Relaxed structures: Fm-3m BaSe(100) on P-3m1 SrMg2Bi2(10-11)

4 cells of BaSe(100) on 2 of SrMg2Bi2(10-11), with [011] along [1-210]; the film is strained by +2.6% and −4.1% in the plane and +0.5% along its normal. The learned potential PET-MAD placed the film on the substrate, for up to three pairs of terminations. DFT then relaxed up to 6 Å on each side of the interface, with the rest of the substrate held and the rest of the film rigid, and the same atoms of each slab alone.

The interface (24 Ba, 24 Bi, 24 Mg, 24 Se and 12 Sr atoms), relaxed in r2SCAN+rVV10:
108
Lattice="4.7958 0 0 0 17.9195 0 0 0 53.76" pbc="T T F"
Mg 2.391 4.413 7.329
Mg 4.789 13.373 7.329
Bi 4.79 5.909 7.618
Bi 2.392 14.869 7.618
Sr 2.394 8.332 8.051
Sr 4.792 17.291 8.051
Bi 2.393 1.739 8.213
Bi 4.791 10.698 8.213
Mg 4.791 3.175 9.097
Mg 2.393 12.134 9.097
Mg 0.001 6.266 10.552
Mg 2.399 15.225 10.552
Bi 2.397 7.78 11.39
Bi 4.795 16.74 11.39
Sr 2.398 1.259 11.69
Sr 0 10.219 11.69
Bi 0 3.685 11.983
Bi 2.398 12.645 11.983
Mg 2.398 5.178 12.765
Mg 0 14.138 12.765
Mg 2.398 8.225 14.296
Mg 0 17.184 14.296
Bi 2.398 0.758 15.077
Bi 0 9.718 15.077
Sr 0 3.184 15.37
Sr 2.398 12.144 15.37
Bi 2.398 5.61 15.663
Bi 0 14.57 15.663
Mg 0 7.103 16.445
Mg 2.398 16.063 16.445
Mg 2.398 1.19 17.976
Mg 0 10.15 17.976
Bi 0 2.683 18.757
Bi 2.398 11.643 18.757
Sr 2.398 5.109 19.05
Sr 0 14.069 19.05
Bi 0 7.535 19.344
Bi 2.398 16.495 19.344
Mg 0 0.069 20.125
Mg 2.398 9.028 20.125
Mg 0 3.115 21.656
Mg 2.398 12.075 21.656
Bi 2.398 4.609 22.437
Bi 0 13.568 22.437
Sr 0.032 7.027 22.765
Sr 2.368 15.987 22.767
Bi 4.721 0.483 23.052
Bi 2.475 9.442 23.05
Mg 2.303 1.987 23.772
Mg 0.098 10.947 23.771
Mg 2.352 5.107 25.291
Mg 0.055 14.067 25.291
Bi 0.064 6.537 26.253
Bi 2.343 15.496 26.254
Sr 4.49 0.03 26.501
Sr 2.713 8.99 26.497
Bi 2.037 2.447 26.632
Bi 0.372 11.406 26.631
Mg 4.371 3.925 27.425
Mg 2.835 12.885 27.425
Ba 1.201 6.464 29.77
Ba 1.219 15.424 29.773
Se 3.422 8.719 29.857
Se 3.792 17.679 29.856
Ba 1.439 1.937 30.049
Se 3.798 4.187 30.015
Ba 0.979 10.895 30.048
Se 3.415 13.146 30.015
Ba 3.643 4.231 33.25
Se 1.207 6.458 33.186
Ba 3.57 8.675 33.196
Ba 3.574 13.19 33.249
Se 1.214 15.418 33.187
Ba 3.647 17.635 33.197
Se 1.254 1.972 33.287
Se 1.167 10.933 33.287
Ba 1.21 1.973 36.54
Se 3.608 4.213 36.54
Ba 1.21 6.453 36.54
Se 3.608 8.693 36.54
Ba 1.21 10.933 36.54
Se 3.608 13.173 36.54
Ba 1.21 15.413 36.54
Se 3.608 17.653 36.54
Se 1.21 1.973 39.859
Ba 3.608 4.213 39.859
Se 1.21 6.453 39.859
Ba 3.608 8.693 39.859
Se 1.21 10.933 39.859
Ba 3.608 13.173 39.859
Se 1.21 15.413 39.859
Ba 3.608 17.653 39.859
Ba 1.213 1.979 43.184
Se 3.61 4.22 43.179
Ba 1.213 6.459 43.184
Se 3.61 8.7 43.179
Ba 1.213 10.939 43.184
Se 3.61 13.18 43.179
Ba 1.213 15.419 43.184
Se 3.61 17.66 43.179
Se 1.213 1.98 46.444
Ba 3.61 4.219 46.422
Se 1.213 6.46 46.444
Ba 3.61 8.699 46.422
Se 1.213 10.939 46.444
Ba 3.61 13.179 46.422
Se 1.213 15.419 46.444
Ba 3.61 17.658 46.422

The strained slab of Fm-3m BaSe(100) alone (24 Ba and 24 Se atoms), relaxed in r2SCAN+rVV10:
48
Lattice="4.7958 0 0 0 17.9195 0 0 0 30.24" pbc="T T F"
Ba 1.219 1.975 6.896
Se 3.615 4.215 6.874
Ba 1.216 6.455 6.894
Se 3.615 8.696 6.874
Ba 1.214 10.935 6.896
Se 3.613 13.175 6.874
Ba 1.215 15.415 6.895
Se 3.613 17.656 6.873
Se 1.215 1.974 10.141
Ba 3.613 4.213 10.135
Se 1.215 6.455 10.14
Ba 3.613 8.693 10.135
Se 1.214 10.934 10.141
Ba 3.612 13.172 10.135
Se 1.215 15.415 10.14
Ba 3.612 17.653 10.135
Ba 1.214 1.968 13.463
Se 3.611 4.208 13.463
Ba 1.214 6.448 13.463
Se 3.611 8.688 13.463
Ba 1.214 10.928 13.463
Se 3.611 13.168 13.463
Ba 1.214 15.408 13.463
Se 3.611 17.648 13.463
Se 1.214 1.968 16.782
Ba 3.611 4.208 16.782
Se 1.214 6.448 16.782
Ba 3.611 8.688 16.782
Se 1.214 10.928 16.782
Ba 3.611 13.168 16.782
Se 1.214 15.408 16.782
Ba 3.611 17.648 16.782
Ba 1.216 1.974 20.107
Se 3.613 4.215 20.102
Ba 1.216 6.454 20.107
Se 3.613 8.695 20.102
Ba 1.216 10.934 20.107
Se 3.613 13.175 20.102
Ba 1.216 15.414 20.107
Se 3.613 17.655 20.102
Ba 3.614 4.214 23.345
Ba 3.614 8.694 23.345
Ba 3.614 13.173 23.345
Ba 3.614 17.653 23.345
Se 1.216 1.975 23.367
Se 1.216 6.454 23.367
Se 1.216 10.934 23.367
Se 1.216 15.414 23.367
